Relaxed surfaces of TiGeSb (P4/nmm)

Miller indices refer to the conventional cell with roughly a = 3.7 Å, c = 8.2 Å. A slab's termination, or an adsorbate's site, needn't be the most stable one. Unless it was free, the lattice is the bulk crystal's, which may come from another functional.

A (001) slab (2 Ge, 2 Sb and 2 Ti atoms), relaxed in r2SCAN:
6
Lattice="3.7003 0 0 0 3.7003 0 0 0 21.0313" pbc="T T F"
Sb 2.775 2.775 7.487
Ti 0.925 0.925 8.48
Ge 2.775 0.925 10.516
Ge 0.925 2.775 10.516
Ti 2.775 2.775 12.551
Sb 0.925 0.925 13.545

A (001) slab with CO added as an adsorbate (1 C, 4 Ge, 1 O, 4 Sb and 4 Ti atoms), relaxed in r2SCAN with the first 8 atoms held:
14
Lattice="3.7003 3.7003 0 -3.7003 3.7003 0 0 0 21.0313" pbc="T T F"
Sb -0.925 2.775 6.237
Sb 2.775 2.775 6.237
Ti 0.925 0.925 7.23
Ti 0.925 4.625 7.23
Ge -0.925 0.925 9.266
Ge -2.775 2.775 9.266
Ge 0.925 2.775 9.266
Ge -0.925 4.625 9.266
Ti -0.925 2.776 11.336
Ti 2.775 2.775 11.299
Sb 0.924 0.926 12.254
Sb 0.926 4.626 12.255
C -0.925 2.778 13.435
O -0.925 2.779 14.585
